Relaxed structures from a DFT study of the bcc Mo(110) / 28.4 O atoms per nm² / fcc Cu(111) junction

They can include metastable forms and reference structures, such as a clean host or a free molecule. Learned potentials proposed many of the starting structures, and made any amorphous part.

One of the parted halves (Mo55O11), relaxed in r2SCAN with the first 22 atoms held:
66
Lattice="6.7783 0 0 -0.1807 11.4159 0 0 0 37" pbc="T T F"
Mo 2.149 0.519 6.5
Mo 6.446 1.557 6.5
Mo 3.964 2.595 6.5
Mo 1.483 3.632 6.5
Mo 5.78 4.67 6.5
Mo 3.299 5.708 6.5
Mo 0.818 6.746 6.5
Mo 5.115 7.784 6.5
Mo 2.633 8.821 6.5
Mo 0.152 9.859 6.5
Mo 4.449 10.897 6.5
Mo 0 0 8.729
Mo 4.297 1.038 8.729
Mo 1.816 2.076 8.729
Mo 6.113 3.113 8.729
Mo 3.632 4.151 8.729
Mo 1.15 5.189 8.729
Mo 5.447 6.227 8.729
Mo 2.966 7.265 8.729
Mo 0.485 8.302 8.729
Mo 4.782 9.34 8.729
Mo 2.301 10.378 8.729
Mo 2.143 0.516 10.95
Mo 6.441 1.554 10.95
Mo 3.959 2.592 10.95
Mo 1.478 3.63 10.95
Mo 5.775 4.667 10.95
Mo 3.294 5.705 10.95
Mo 0.812 6.743 10.95
Mo 5.109 7.781 10.95
Mo 2.628 8.819 10.95
Mo 0.147 9.856 10.95
Mo 4.444 10.894 10.95
Mo 4.255 1.03 13.202
Mo 1.773 2.068 13.202
Mo 6.071 3.106 13.202
Mo 3.589 4.144 13.202
Mo 1.108 5.182 13.202
Mo 5.405 6.219 13.202
Mo 2.924 7.257 13.202
Mo 0.442 8.295 13.202
Mo 4.739 9.333 13.202
Mo 2.258 10.371 13.202
Mo 6.555 11.408 13.202
Mo 2.03 0.472 15.45
Mo 6.327 1.51 15.45
Mo 3.845 2.548 15.45
Mo 1.364 3.585 15.45
Mo 5.661 4.623 15.45
Mo 3.18 5.661 15.45
Mo 0.699 6.699 15.45
Mo 4.996 7.737 15.45
Mo 2.514 8.774 15.45
Mo 0.033 9.812 15.45
Mo 4.33 10.85 15.451
O 0.455 0.082 16.604
O 4.752 1.119 16.604
O 2.271 2.157 16.603
O 6.568 3.195 16.604
O 4.087 4.233 16.603
O 1.605 5.271 16.604
O 5.903 6.308 16.603
O 3.422 7.346 16.603
O 0.94 8.384 16.604
O 5.237 9.422 16.603
O 2.756 10.46 16.604

One of the parted halves (Cu70Mo6O11), relaxed in r2SCAN with the first 28 atoms held:
87
Lattice="6.7783 0 0 -0.1807 11.4159 0 0 0 37" pbc="T T F"
Cu 3.494 0.224 27.833
Cu 1.061 1.039 27.833
Cu 5.405 1.855 27.833
Cu 2.971 2.67 27.833
Cu 0.538 3.486 27.833
Cu 4.882 4.301 27.833
Cu 2.449 5.117 27.833
Cu 0.015 5.932 27.833
Cu 4.359 6.747 27.833
Cu 1.926 7.563 27.833
Cu 6.27 8.378 27.833
Cu 3.836 9.194 27.833
Cu 1.403 10.009 27.833
Cu 5.747 10.824 27.833
Cu 6.408 0.805 29.898
Cu 3.974 1.62 29.898
Cu 1.541 2.436 29.898
Cu 5.885 3.251 29.898
Cu 3.451 4.066 29.898
Cu 1.018 4.882 29.898
Cu 5.362 5.697 29.898
Cu 2.929 6.513 29.898
Cu 0.495 7.328 29.898
Cu 4.839 8.143 29.898
Cu 2.406 8.959 29.898
Cu -0.028 9.774 29.898
Cu 4.316 10.59 29.898
Cu 1.883 11.405 29.898
O 6.408 7.851 17.669
O 4.239 9.436 18.288
O 3.48 4.735 18.413
O 0.149 0.55 18.609
O 3.688 0.758 18.682
O 0.331 5.119 18.686
O 5.47 2.975 19.115
Mo 6.652 7.061 19.123
O 1.852 2.567 19.253
Mo 1.97 4.33 19.333
Mo 5.18 4.954 19.331
Mo 1.911 0.474 19.37
Mo 5.356 1.199 19.365
O 4.59 6.946 19.434
O 1.855 7.292 19.384
Mo 3.338 8.52 19.377
O 1.951 10.031 19.446
Cu 1.4 9.918 21.47
Cu 3.499 0.174 21.629
Cu 2.891 2.541 21.61
Cu 4.33 6.658 21.562
Cu 1.82 7.407 21.563
Cu 6.25 8.287 21.586
Cu 5.691 10.742 21.564
Cu 0.968 0.918 21.69
Cu 0.438 3.379 21.704
Cu 4.771 4.2 21.714
Cu 2.386 4.956 21.684
Cu -0.072 5.757 21.673
Cu 3.85 9.118 21.743
Cu 5.359 1.751 21.801
Cu 2.883 6.425 23.648
Cu -0.06 9.682 23.621
Cu 1.471 2.326 23.726
Cu 3.378 3.943 23.748
Cu 5.282 5.609 23.727
Cu 0.444 7.216 23.673
Cu 4.811 8.034 23.721
Cu 2.338 8.856 23.658
Cu 4.282 10.503 23.722
Cu 1.844 11.274 23.681
Cu 6.363 0.689 23.773
Cu 3.891 1.525 23.752
Cu 5.816 3.156 23.767
Cu 0.964 4.782 23.754
Cu 0.92 8.616 25.745
Cu 4.916 0.465 25.792
Cu 2.476 1.267 25.779
Cu 0.052 2.092 25.8
Cu 4.391 2.91 25.804
Cu 1.959 3.72 25.793
Cu 6.303 4.549 25.786
Cu 3.864 5.364 25.774
Cu 1.453 6.182 25.767
Cu 5.8 6.988 25.776
Cu 3.349 7.808 25.758
Cu 5.282 9.432 25.758
Cu 2.835 10.238 25.767
Cu 0.406 11.049 25.774

One of the parted halves (Mo61O21), relaxed in r2SCAN with the first 22 atoms held:
82
Lattice="6.7783 0 0 -0.1807 11.4159 0 0 0 37" pbc="T T F"
Mo 2.149 0.519 6.5
Mo 6.446 1.557 6.5
Mo 3.964 2.595 6.5
Mo 1.483 3.632 6.5
Mo 5.78 4.67 6.5
Mo 3.299 5.708 6.5
Mo 0.818 6.746 6.5
Mo 5.115 7.784 6.5
Mo 2.633 8.821 6.5
Mo 0.152 9.859 6.5
Mo 4.449 10.897 6.5
Mo 0 0 8.729
Mo 4.297 1.038 8.729
Mo 1.816 2.076 8.729
Mo 6.113 3.113 8.729
Mo 3.632 4.151 8.729
Mo 1.15 5.189 8.729
Mo 5.447 6.227 8.729
Mo 2.966 7.265 8.729
Mo 0.485 8.302 8.729
Mo 4.782 9.34 8.729
Mo 2.301 10.378 8.729
Mo 6.438 1.555 10.945
Mo 4.453 10.899 10.943
Mo 2.141 0.517 10.959
Mo 3.97 2.605 10.959
Mo 1.478 3.634 10.951
Mo 5.785 4.676 10.955
Mo 3.303 5.708 10.957
Mo 0.824 6.747 10.96
Mo 5.114 7.782 10.961
Mo 2.633 8.818 10.953
Mo 0.147 9.853 10.958
Mo 4.265 1.052 13.183
Mo 1.775 2.076 13.174
Mo 6.088 3.114 13.216
Mo 3.609 4.156 13.191
Mo 1.132 5.198 13.177
Mo 5.413 6.211 13.193
Mo 2.936 7.264 13.225
Mo 0.468 8.296 13.21
Mo 4.748 9.299 13.197
Mo 2.275 10.363 13.189
Mo 6.58 11.399 13.216
Mo 4.316 10.873 15.332
Mo 2.038 0.508 15.444
Mo 3.855 2.458 15.356
Mo 1.434 3.645 15.379
Mo 5.688 4.635 15.397
Mo 0.62 6.615 15.426
Mo 5.064 7.846 15.396
Mo 0.038 9.944 15.407
Mo 6.339 1.476 15.454
Mo 3.256 5.749 15.466
Mo 2.471 8.75 15.464
O 3.559 7.417 16.641
O 4.779 1.068 16.719
O 2.279 2.292 16.704
O 6.716 3.198 16.698
O 1.663 5.297 16.656
O 5.295 9.602 16.734
O 2.843 10.443 16.668
O 0.631 0.181 16.856
O 1.007 8.145 16.942
O 4.363 4.604 16.979
Mo 4.184 10.886 18.209
Mo 1.056 2.959 18.396
Mo 4.431 4.272 18.798
Mo 0.84 8.157 18.784
O 2.94 0.353 18.885
Mo 0.969 0.482 18.929
O 5.824 0.157 19.017
O 2.778 3.477 19.023
O 6.118 3.675 19.114
O 3.997 9.339 19.177
O 0.889 9.87 19.174
O 6.024 7.565 19.33
O 2.196 7.442 19.714
O 4.23 5.725 19.831
O 0.94 1.878 20.049
Mo 4.152 7.647 20.042
O 4.326 7.954 21.665

One of the parted halves (Cu70O), relaxed in r2SCAN with the first 28 atoms held:
71
Lattice="6.7783 0 0 -0.1807 11.4159 0 0 0 37" pbc="T T F"
Cu 3.494 0.224 27.833
Cu 1.061 1.039 27.833
Cu 5.405 1.855 27.833
Cu 2.971 2.67 27.833
Cu 0.538 3.486 27.833
Cu 4.882 4.301 27.833
Cu 2.449 5.117 27.833
Cu 0.015 5.932 27.833
Cu 4.359 6.747 27.833
Cu 1.926 7.563 27.833
Cu 6.27 8.378 27.833
Cu 3.836 9.194 27.833
Cu 1.403 10.009 27.833
Cu 5.747 10.824 27.833
Cu 6.408 0.805 29.898
Cu 3.974 1.62 29.898
Cu 1.541 2.436 29.898
Cu 5.885 3.251 29.898
Cu 3.451 4.066 29.898
Cu 1.018 4.882 29.898
Cu 5.362 5.697 29.898
Cu 2.929 6.513 29.898
Cu 0.495 7.328 29.898
Cu 4.839 8.143 29.898
Cu 2.406 8.959 29.898
Cu -0.028 9.774 29.898
Cu 4.316 10.59 29.898
Cu 1.883 11.405 29.898
O 0.009 2.003 20.53
Cu 1.054 0.875 21.593
Cu 5.265 1.74 21.58
Cu 0.499 3.464 21.592
Cu 3.429 0.093 21.705
Cu 2.93 2.585 21.713
Cu 4.794 4.248 21.702
Cu 2.398 5.046 21.695
Cu -0.045 5.864 21.695
Cu 4.3 6.663 21.688
Cu 1.872 7.467 21.691
Cu 6.215 8.274 21.691
Cu 3.776 9.08 21.691
Cu 1.352 9.878 21.703
Cu 5.671 10.681 21.708
Cu 6.346 0.707 23.706
Cu 3.931 1.516 23.695
Cu 1.466 2.332 23.711
Cu 5.829 3.146 23.701
Cu 3.389 3.963 23.731
Cu 0.953 4.767 23.694
Cu 5.309 5.599 23.729
Cu 2.875 6.416 23.738
Cu 0.446 7.232 23.738
Cu 4.787 8.042 23.736
Cu 2.355 8.854 23.741
Cu -0.083 9.675 23.735
Cu 4.261 10.484 23.739
Cu 1.803 11.315 23.705
Cu 4.919 0.467 25.773
Cu 2.491 1.281 25.765
Cu 0.052 2.093 25.775
Cu 4.4 2.907 25.773
Cu 1.962 3.721 25.774
Cu 6.31 4.537 25.773
Cu 3.875 5.353 25.782
Cu 1.441 6.163 25.776
Cu 5.788 6.983 25.782
Cu 3.354 7.803 25.789
Cu 0.918 8.622 25.786
Cu 5.264 9.433 25.789
Cu 2.825 10.255 25.774
Cu 0.395 11.068 25.782

One of the parted halves (Mo61O22), relaxed in r2SCAN with the first 22 atoms held:
83
Lattice="6.7783 0 0 -0.1807 11.4159 0 0 0 37" pbc="T T F"
Mo 2.149 0.519 6.5
Mo 6.446 1.557 6.5
Mo 3.964 2.595 6.5
Mo 1.483 3.632 6.5
Mo 5.78 4.67 6.5
Mo 3.299 5.708 6.5
Mo 0.818 6.746 6.5
Mo 5.115 7.784 6.5
Mo 2.633 8.821 6.5
Mo 0.152 9.859 6.5
Mo 4.449 10.897 6.5
Mo 0 0 8.729
Mo 4.297 1.038 8.729
Mo 1.816 2.076 8.729
Mo 6.113 3.113 8.729
Mo 3.632 4.151 8.729
Mo 1.15 5.189 8.729
Mo 5.447 6.227 8.729
Mo 2.966 7.265 8.729
Mo 0.485 8.302 8.729
Mo 4.782 9.34 8.729
Mo 2.301 10.378 8.729
Mo 2.14 0.533 10.94
Mo 6.446 1.563 10.943
Mo 3.957 2.602 10.938
Mo 1.491 3.659 10.948
Mo 5.771 4.681 10.96
Mo 3.31 5.73 10.953
Mo 0.819 6.755 10.975
Mo 5.105 7.792 10.969
Mo 2.632 8.83 10.978
Mo 0.146 9.855 10.965
Mo 4.45 10.902 10.958
Mo 6.133 3.134 13.148
Mo 0.015 0.004 13.181
Mo 4.319 1.033 13.169
Mo 1.821 2.058 13.154
Mo 3.647 4.156 13.194
Mo 1.202 5.192 13.176
Mo 5.475 6.238 13.231
Mo 0.468 8.303 13.241
Mo 4.811 9.316 13.236
Mo 2.331 10.355 13.189
Mo 2.965 7.255 13.254
Mo 4.022 2.709 15.287
Mo 5.867 4.762 15.329
Mo 2.626 8.877 15.305
Mo 2.223 0.635 15.386
Mo 6.475 1.579 15.407
Mo 1.498 3.559 15.395
Mo 0.254 10.088 15.377
Mo 4.465 10.941 15.422
Mo 3.469 5.742 15.546
Mo 0.858 6.692 15.528
Mo 5.161 7.838 15.495
O 1.259 1.911 16.637
O 2.998 3.939 16.668
O 0.613 4.869 16.723
O 4.074 9.221 16.7
O 6.092 0.022 16.803
O 3.536 0.289 16.999
O 5.316 2.573 16.958
O 4.921 5.312 17.021
O 2.32 6.615 17.044
O 6.584 7.665 16.976
O 1.464 9.614 17.05
Mo 5.132 1.071 18.371
Mo 4.642 3.897 18.43
Mo 1.701 5.255 18.408
Mo 2.863 10.12 18.4
Mo 0.881 8.394 18.543
O 3.635 2.197 19.033
O 1.351 3.559 18.962
O 3.342 5.119 19.157
O 4.407 10.925 19.211
O 1.873 11.385 19.231
O 6.578 1.412 19.323
O 0.869 6.498 19.332
O 2.761 8.505 19.279
O 6.593 9.159 19.545
O 5.787 4.225 19.585
Mo 1.703 1.809 19.655
O 1.764 1.918 21.302

One of the parted halves (Cu70), relaxed in r2SCAN with the first 28 atoms held:
70
Lattice="6.7783 0 0 -0.1807 11.4159 0 0 0 37" pbc="T T F"
Cu 3.494 0.224 27.833
Cu 1.061 1.039 27.833
Cu 5.405 1.855 27.833
Cu 2.971 2.67 27.833
Cu 0.538 3.486 27.833
Cu 4.882 4.301 27.833
Cu 2.449 5.117 27.833
Cu 0.015 5.932 27.833
Cu 4.359 6.747 27.833
Cu 1.926 7.563 27.833
Cu 6.27 8.378 27.833
Cu 3.836 9.194 27.833
Cu 1.403 10.009 27.833
Cu 5.747 10.824 27.833
Cu 6.408 0.805 29.898
Cu 3.974 1.62 29.898
Cu 1.541 2.436 29.898
Cu 5.885 3.251 29.898
Cu 3.451 4.066 29.898
Cu 1.018 4.882 29.898
Cu 5.362 5.697 29.898
Cu 2.929 6.513 29.898
Cu 0.495 7.328 29.898
Cu 4.839 8.143 29.898
Cu 2.406 8.959 29.898
Cu -0.028 9.774 29.898
Cu 4.316 10.59 29.898
Cu 1.883 11.405 29.898
Cu 3.438 0.12 21.689
Cu 1.004 0.935 21.689
Cu 5.349 1.751 21.691
Cu 2.915 2.566 21.692
Cu 0.481 3.382 21.691
Cu 4.825 4.198 21.69
Cu 2.392 5.012 21.689
Cu -0.042 5.828 21.69
Cu 4.302 6.644 21.688
Cu 1.868 7.459 21.689
Cu 6.212 8.274 21.689
Cu 3.779 9.09 21.688
Cu 1.346 9.905 21.687
Cu 5.69 10.721 21.689
Cu 6.353 0.7 23.731
Cu 3.921 1.515 23.731
Cu 1.485 2.33 23.73
Cu 5.831 3.148 23.73
Cu 3.396 3.961 23.731
Cu 0.964 4.777 23.73
Cu 5.306 5.592 23.73
Cu 2.873 6.408 23.729
Cu 0.439 7.223 23.729
Cu 4.784 8.038 23.729
Cu 2.35 8.854 23.729
Cu -0.083 9.67 23.728
Cu 4.261 10.484 23.73
Cu 1.829 11.3 23.729
Cu 4.923 0.46 25.783
Cu 2.49 1.278 25.782
Cu 0.056 2.093 25.782
Cu 4.401 2.908 25.783
Cu 1.967 3.723 25.783
Cu 6.312 4.538 25.783
Cu 3.877 5.354 25.782
Cu 1.443 6.17 25.782
Cu 5.787 6.984 25.783
Cu 3.353 7.8 25.783
Cu 0.92 8.616 25.781
Cu 5.265 9.43 25.781
Cu 2.831 10.246 25.782
Cu 0.399 11.062 25.782

One of the parted halves (Mo61O21), relaxed in r2SCAN with the first 22 atoms held:
82
Lattice="6.7783 0 0 -0.1807 11.4159 0 0 0 37" pbc="T T F"
Mo 2.149 0.519 6.5
Mo 6.446 1.557 6.5
Mo 3.964 2.595 6.5
Mo 1.483 3.632 6.5
Mo 5.78 4.67 6.5
Mo 3.299 5.708 6.5
Mo 0.818 6.746 6.5
Mo 5.115 7.784 6.5
Mo 2.633 8.821 6.5
Mo 0.152 9.859 6.5
Mo 4.449 10.897 6.5
Mo 0 0 8.729
Mo 4.297 1.038 8.729
Mo 1.816 2.076 8.729
Mo 6.113 3.113 8.729
Mo 3.632 4.151 8.729
Mo 1.15 5.189 8.729
Mo 5.447 6.227 8.729
Mo 2.966 7.265 8.729
Mo 0.485 8.302 8.729
Mo 4.782 9.34 8.729
Mo 2.301 10.378 8.729
Mo 2.146 0.519 10.945
Mo 6.445 1.555 10.946
Mo 3.971 2.598 10.946
Mo 1.491 3.635 10.947
Mo 5.784 4.674 10.958
Mo 3.3 5.711 10.961
Mo 0.821 6.746 10.966
Mo 5.108 7.777 10.961
Mo 2.632 8.82 10.962
Mo 0.148 9.853 10.952
Mo 4.448 10.896 10.954
Mo 4.258 1.042 13.171
Mo 1.803 2.067 13.165
Mo 6.083 3.118 13.168
Mo 3.621 4.153 13.214
Mo 1.127 5.211 13.2
Mo 5.432 6.225 13.21
Mo 2.929 7.254 13.237
Mo 0.443 8.295 13.215
Mo 4.735 9.329 13.209
Mo 2.258 10.375 13.184
Mo 6.576 11.405 13.178
Mo 6.316 1.5 15.325
Mo 1.383 3.605 15.309
Mo 3.855 2.576 15.447
Mo 5.002 7.661 15.433
Mo 2.444 8.798 15.415
Mo 0.002 9.822 15.416
Mo 4.285 10.934 15.354
Mo 2.02 0.484 15.462
Mo 5.657 4.668 15.466
Mo 3.191 5.638 15.486
Mo 0.703 6.682 15.526
O 6.681 3.151 16.629
O 5.188 9.436 16.61
O 0.41 0.141 16.716
O 4.913 1.087 16.737
O 2.282 2.255 16.709
O 1.667 5.164 16.707
O 2.845 10.438 16.698
O 3.447 7.561 16.752
O 4.269 4.164 16.885
O 5.941 6.303 16.896
O 0.985 8.546 16.864
Mo 3.822 9.203 18.209
Mo 1.193 3.204 18.258
Mo 6.068 0.588 18.398
Mo 1.236 8.892 18.839
O 4.525 10.83 18.806
Mo 4.613 3.86 18.852
O -0.002 4.445 18.929
Mo 5.868 6.304 18.894
O 4.94 7.899 18.923
O 0.884 1.618 19.042
O 2.774 3.642 19.039
O 0.247 10.379 19.033
O 5.169 2.12 19.146
O 0.775 7.121 19.231
O 2.701 9.168 19.834
O 4.71 5.349 20.014

One of the parted halves (Cu70O), relaxed in r2SCAN with the first 28 atoms held:
71
Lattice="6.7783 0 0 -0.1807 11.4159 0 0 0 37" pbc="T T F"
Cu 3.494 0.224 27.833
Cu 1.061 1.039 27.833
Cu 5.405 1.855 27.833
Cu 2.971 2.67 27.833
Cu 0.538 3.486 27.833
Cu 4.882 4.301 27.833
Cu 2.449 5.117 27.833
Cu 0.015 5.932 27.833
Cu 4.359 6.747 27.833
Cu 1.926 7.563 27.833
Cu 6.27 8.378 27.833
Cu 3.836 9.194 27.833
Cu 1.403 10.009 27.833
Cu 5.747 10.824 27.833
Cu 6.408 0.805 29.898
Cu 3.974 1.62 29.898
Cu 1.541 2.436 29.898
Cu 5.885 3.251 29.898
Cu 3.451 4.066 29.898
Cu 1.018 4.882 29.898
Cu 5.362 5.697 29.898
Cu 2.929 6.513 29.898
Cu 0.495 7.328 29.898
Cu 4.839 8.143 29.898
Cu 2.406 8.959 29.898
Cu -0.028 9.774 29.898
Cu 4.316 10.59 29.898
Cu 1.883 11.405 29.898
O 6.266 4.448 20.53
Cu 0.533 3.321 21.594
Cu 4.743 4.187 21.581
Cu -0.023 5.91 21.591
Cu 3.435 0.11 21.692
Cu 1.011 0.908 21.704
Cu 5.33 1.712 21.709
Cu 2.907 2.539 21.706
Cu 2.409 5.031 21.713
Cu 4.272 6.694 21.703
Cu 1.876 7.491 21.695
Cu 6.211 8.31 21.696
Cu 3.778 9.109 21.689
Cu 1.35 9.913 21.691
Cu 5.692 10.72 21.692
Cu 6.354 0.706 23.735
Cu 3.92 1.514 23.74
Cu 1.463 2.346 23.705
Cu 5.824 3.154 23.707
Cu 3.409 3.962 23.696
Cu 0.943 4.779 23.711
Cu 5.307 5.593 23.702
Cu 2.866 6.409 23.732
Cu 0.431 7.213 23.695
Cu 4.786 8.045 23.73
Cu 2.353 8.863 23.739
Cu -0.076 9.679 23.738
Cu 4.265 10.489 23.738
Cu 1.834 11.3 23.742
Cu 4.922 0.464 25.789
Cu 2.483 1.286 25.774
Cu 0.053 2.099 25.782
Cu 4.397 2.913 25.774
Cu 1.968 3.728 25.765
Cu 6.308 4.54 25.776
Cu 3.878 5.353 25.774
Cu 1.44 6.168 25.774
Cu 5.788 6.983 25.774
Cu 3.353 7.799 25.783
Cu 0.918 8.61 25.776
Cu 5.265 9.429 25.783
Cu 2.831 10.249 25.789
Cu 0.396 11.068 25.787

One of the parted halves (Mo55O11), relaxed in r2SCAN with the first 22 atoms held:
66
Lattice="6.7783 0 0 -0.1807 11.4159 0 0 0 37" pbc="T T F"
Mo 2.149 0.519 6.5
Mo 6.446 1.557 6.5
Mo 3.964 2.595 6.5
Mo 1.483 3.632 6.5
Mo 5.78 4.67 6.5
Mo 3.299 5.708 6.5
Mo 0.818 6.746 6.5
Mo 5.115 7.784 6.5
Mo 2.633 8.821 6.5
Mo 0.152 9.859 6.5
Mo 4.449 10.897 6.5
Mo 0 0 8.729
Mo 4.297 1.038 8.729
Mo 1.816 2.076 8.729
Mo 6.113 3.113 8.729
Mo 3.632 4.151 8.729
Mo 1.15 5.189 8.729
Mo 5.447 6.227 8.729
Mo 2.966 7.265 8.729
Mo 0.485 8.302 8.729
Mo 4.782 9.34 8.729
Mo 2.301 10.378 8.729
Mo 2.143 0.516 10.95
Mo 6.441 1.554 10.95
Mo 3.959 2.592 10.95
Mo 1.478 3.63 10.95
Mo 5.775 4.667 10.95
Mo 3.294 5.705 10.95
Mo 0.812 6.743 10.95
Mo 5.109 7.781 10.95
Mo 2.628 8.819 10.95
Mo 0.147 9.856 10.95
Mo 4.444 10.894 10.95
Mo 4.255 1.03 13.202
Mo 1.773 2.068 13.202
Mo 6.071 3.106 13.202
Mo 3.589 4.144 13.202
Mo 1.108 5.182 13.202
Mo 5.405 6.22 13.202
Mo 2.924 7.257 13.202
Mo 0.442 8.295 13.202
Mo 4.739 9.333 13.202
Mo 2.258 10.371 13.202
Mo 6.555 11.409 13.202
Mo 2.03 0.472 15.45
Mo 6.327 1.51 15.45
Mo 3.845 2.548 15.45
Mo 1.364 3.586 15.451
Mo 5.661 4.623 15.45
Mo 3.18 5.661 15.45
Mo 0.699 6.699 15.45
Mo 4.996 7.737 15.451
Mo 2.514 8.775 15.45
Mo 0.033 9.813 15.45
Mo 4.33 10.851 15.451
O 0.455 0.082 16.603
O 4.752 1.119 16.603
O 2.271 2.157 16.603
O 6.568 3.195 16.604
O 4.087 4.233 16.603
O 1.605 5.271 16.604
O 5.902 6.308 16.603
O 3.421 7.346 16.603
O 0.94 8.384 16.603
O 5.237 9.422 16.603
O 2.756 10.46 16.603

One of the parted halves (Cu70Mo6O11), relaxed in r2SCAN with the first 28 atoms held:
87
Lattice="6.7783 0 0 -0.1807 11.4159 0 0 0 37" pbc="T T F"
Cu 3.494 0.224 27.833
Cu 1.061 1.039 27.833
Cu 5.405 1.855 27.833
Cu 2.971 2.67 27.833
Cu 0.538 3.486 27.833
Cu 4.882 4.301 27.833
Cu 2.449 5.117 27.833
Cu 0.015 5.932 27.833
Cu 4.359 6.747 27.833
Cu 1.926 7.563 27.833
Cu 6.27 8.378 27.833
Cu 3.836 9.194 27.833
Cu 1.403 10.009 27.833
Cu 5.747 10.824 27.833
Cu 6.408 0.805 29.898
Cu 3.974 1.62 29.898
Cu 1.541 2.436 29.898
Cu 5.885 3.251 29.898
Cu 3.451 4.066 29.898
Cu 1.018 4.882 29.898
Cu 5.362 5.697 29.898
Cu 2.929 6.513 29.898
Cu 0.495 7.328 29.898
Cu 4.839 8.143 29.898
Cu 2.406 8.959 29.898
Cu -0.028 9.774 29.898
Cu 4.316 10.59 29.898
Cu 1.883 11.405 29.898
O 5.868 10.311 17.669
O 3.883 0.48 18.292
O 2.935 7.196 18.412
O 6.381 3.007 18.614
O 3.141 3.22 18.674
O 6.564 7.579 18.684
O 4.923 5.434 19.111
Mo 6.109 9.521 19.123
O 1.305 5.028 19.251
Mo 1.424 6.792 19.332
Mo 4.635 7.415 19.33
O 1.591 1.075 19.446
Mo 1.369 2.937 19.369
Mo 4.809 3.659 19.363
O 4.049 9.407 19.437
O 1.314 9.75 19.385
Mo 2.792 10.985 19.378
Cu 1.054 0.954 21.471
Cu 5.347 1.776 21.565
Cu 2.975 2.624 21.623
Cu 2.368 4.99 21.612
Cu 3.805 9.11 21.559
Cu 1.293 9.857 21.564
Cu 5.724 10.737 21.589
Cu 3.503 0.153 21.744
Cu 0.445 3.369 21.695
Cu -0.085 5.827 21.705
Cu 4.248 6.65 21.713
Cu 1.862 7.405 21.682
Cu 6.182 8.206 21.671
Cu 4.835 4.2 21.8
Cu 6.375 0.716 23.622
Cu 2.359 8.874 23.647
Cu 3.938 1.537 23.722
Cu 1.502 2.307 23.681
Cu 0.947 4.775 23.728
Cu 2.855 6.392 23.747
Cu 4.758 8.058 23.726
Cu -0.08 9.664 23.674
Cu 4.287 10.483 23.721
Cu 1.813 11.305 23.658
Cu 5.839 3.138 23.774
Cu 3.368 3.973 23.751
Cu 5.292 5.605 23.767
Cu 0.441 7.231 23.753
Cu 0.396 11.064 25.745
Cu 4.939 0.464 25.758
Cu 2.493 1.27 25.767
Cu 0.063 2.081 25.775
Cu 4.392 2.913 25.793
Cu 1.953 3.714 25.779
Cu 6.307 4.54 25.801
Cu 3.868 5.357 25.804
Cu 1.436 6.168 25.793
Cu 5.78 6.997 25.786
Cu 3.341 7.812 25.774
Cu 0.93 8.629 25.767
Cu 5.276 9.435 25.776
Cu 2.825 10.255 25.758
